Relaxed structures: TiPtAu

The outermost plane of Au on both faces of a (001) film of TiPtAu was replaced by Cu, Zn or Ag. The film has 6 atoms in its cell. They relaxed, at the in-plane lattice that an earlier step gave it.

A (001) film of TiPtAu, about 8 Å thick (on the ordered crystal's own axes), relaxed in PBEsol (our DFT code):
6
Lattice="3.3503 0 0 0 3.3503 0 0 0 19.9764" pbc="T T F"
Au 1.675 0 6.474
Ti 0 1.675 8.009
Pt 1.675 0 9.24
Pt 0 1.675 10.737
Ti 1.675 0 11.968
Au 0 1.675 13.503

A (001) film of TiPtAu, about 8 Å thick (on the ordered crystal's own axes), relaxed in LDA (VASP):
6
Lattice="3.3503 0 0 0 3.3503 0 0 0 19.9764" pbc="T T F"
Au 1.675 0 6.531
Ti 0 1.675 8.027
Pt 1.675 0 9.256
Pt 0 1.675 10.72
Ti 1.675 0 11.95
Au 0 1.675 13.446

A (001) film of TiPtAu, about 8 Å thick (on the ordered crystal's own axes), relaxed in BEEF-vdW (VASP):
6
Lattice="3.3503 0 0 0 3.3503 0 0 0 19.9764" pbc="T T F"
Au 1.675 0 6.276
Ti 0 1.675 7.941
Pt 1.675 0 9.174
Pt 0 1.675 10.802
Ti 1.675 0 12.035
Au 0 1.675 13.7

A (001) film of TiPtAu, about 8 Å thick (on the ordered crystal's own axes), relaxed in r2SCAN (our DFT code):
6
Lattice="3.3503 0 0 0 3.3503 0 0 0 19.9764" pbc="T T F"
Au 1.675 0 6.405
Ti 0 1.675 7.993
Pt 1.675 0 9.212
Pt 0 1.675 10.765
Ti 1.675 0 11.984
Au 0 1.675 13.572

A (001) film of TiPtAu, about 8 Å thick (on the ordered crystal's own axes), with Cu for the outermost Au, relaxed in PBEsol (our DFT code):
6
Lattice="3.3503 0 0 0 3.3503 0 0 0 20.0289" pbc="T T F"
Cu 1.675 0 6.669
Ti 0 1.675 8.057
Pt 1.675 0 9.219
Pt 0 1.675 10.81
Ti 1.675 0 11.972
Cu 0 1.675 13.36

A (001) film of TiPtAu, about 8 Å thick (on the ordered crystal's own axes), with Cu for the outermost Au, relaxed in LDA (VASP):
6
Lattice="3.3503 0 0 0 3.3503 0 0 0 20.0289" pbc="T T F"
Cu 1.675 0 6.724
Ti 0 1.675 8.079
Pt 1.675 0 9.232
Pt 0 1.675 10.797
Ti 1.675 0 11.95
Cu 0 1.675 13.305

A (001) film of TiPtAu, about 8 Å thick (on the ordered crystal's own axes), with Cu for the outermost Au, relaxed in BEEF-vdW (VASP):
6
Lattice="3.3503 0 0 0 3.3503 0 0 0 20.0289" pbc="T T F"
Cu 1.675 0 6.498
Ti 0 1.675 7.986
Pt 1.675 0 9.162
Pt 0 1.675 10.867
Ti 1.675 0 12.043
Cu 0 1.675 13.531

A (001) film of TiPtAu, about 8 Å thick (on the ordered crystal's own axes), with Cu for the outermost Au, relaxed in r2SCAN (our DFT code):
6
Lattice="3.3503 0 0 0 3.3503 0 0 0 20.0289" pbc="T T F"
Cu 1.675 0 6.616
Ti 0 1.675 8.038
Pt 1.675 0 9.193
Pt 0 1.675 10.836
Ti 1.675 0 11.991
Cu 0 1.675 13.413

A (001) film of TiPtAu, about 8 Å thick (on the ordered crystal's own axes), with Zn for the outermost Au, relaxed in PBEsol (our DFT code):
6
Lattice="3.3503 0 0 0 3.3503 0 0 0 20.0289" pbc="T T F"
Zn 1.675 0 6.572
Ti 0 1.675 8.047
Pt 1.675 0 9.206
Pt 0 1.675 10.823
Ti 1.675 0 11.982
Zn 0 1.675 13.457

A (001) film of TiPtAu, about 8 Å thick (on the ordered crystal's own axes), with Zn for the outermost Au, relaxed in LDA (VASP):
6
Lattice="3.3503 0 0 0 3.3503 0 0 0 20.0289" pbc="T T F"
Zn 1.675 0 6.628
Ti 0 1.675 8.066
Pt 1.675 0 9.218
Pt 0 1.675 10.811
Ti 1.675 0 11.963
Zn 0 1.675 13.401

A (001) film of TiPtAu, about 8 Å thick (on the ordered crystal's own axes), with Zn for the outermost Au, relaxed in BEEF-vdW (VASP):
6
Lattice="3.3503 0 0 0 3.3503 0 0 0 20.0289" pbc="T T F"
Zn 1.675 0 6.403
Ti 0 1.675 7.965
Pt 1.675 0 9.148
Pt 0 1.675 10.881
Ti 1.675 0 12.064
Zn 0 1.675 13.626

A (001) film of TiPtAu, about 8 Å thick (on the ordered crystal's own axes), with Zn for the outermost Au, relaxed in r2SCAN (our DFT code):
6
Lattice="3.3503 0 0 0 3.3503 0 0 0 20.0289" pbc="T T F"
Zn 1.675 0 6.529
Ti 0 1.675 8.024
Pt 1.675 0 9.181
Pt 0 1.675 10.848
Ti 1.675 0 12.005
Zn 0 1.675 13.5

A (001) film of TiPtAu, about 8 Å thick (on the ordered crystal's own axes), with Ag for the outermost Au, relaxed in PBEsol (our DFT code):
6
Lattice="3.3503 0 0 0 3.3503 0 0 0 20.0289" pbc="T T F"
Ag 1.675 0 6.399
Ti 0 1.675 8.075
Pt 1.675 0 9.213
Pt 0 1.675 10.816
Ti 1.675 0 11.954
Ag 0 1.675 13.63

A (001) film of TiPtAu, about 8 Å thick (on the ordered crystal's own axes), with Ag for the outermost Au, relaxed in LDA (VASP):
6
Lattice="3.3503 0 0 0 3.3503 0 0 0 20.0289" pbc="T T F"
Ag 1.675 0 6.473
Ti 0 1.675 8.096
Pt 1.675 0 9.227
Pt 0 1.675 10.802
Ti 1.675 0 11.933
Ag 0 1.675 13.556

A (001) film of TiPtAu, about 8 Å thick (on the ordered crystal's own axes), with Ag for the outermost Au, relaxed in BEEF-vdW (VASP):
6
Lattice="3.3503 0 0 0 3.3503 0 0 0 20.0289" pbc="T T F"
Ag 1.675 0 6.182
Ti 0 1.675 8.003
Pt 1.675 0 9.155
Pt 0 1.675 10.874
Ti 1.675 0 12.026
Ag 0 1.675 13.847

A (001) film of TiPtAu, about 8 Å thick (on the ordered crystal's own axes), with Ag for the outermost Au, relaxed in r2SCAN (our DFT code):
6
Lattice="3.3503 0 0 0 3.3503 0 0 0 20.0289" pbc="T T F"
Ag 1.675 0 6.314
Ti 0 1.675 8.059
Pt 1.675 0 9.185
Pt 0 1.675 10.844
Ti 1.675 0 11.97
Ag 0 1.675 13.715
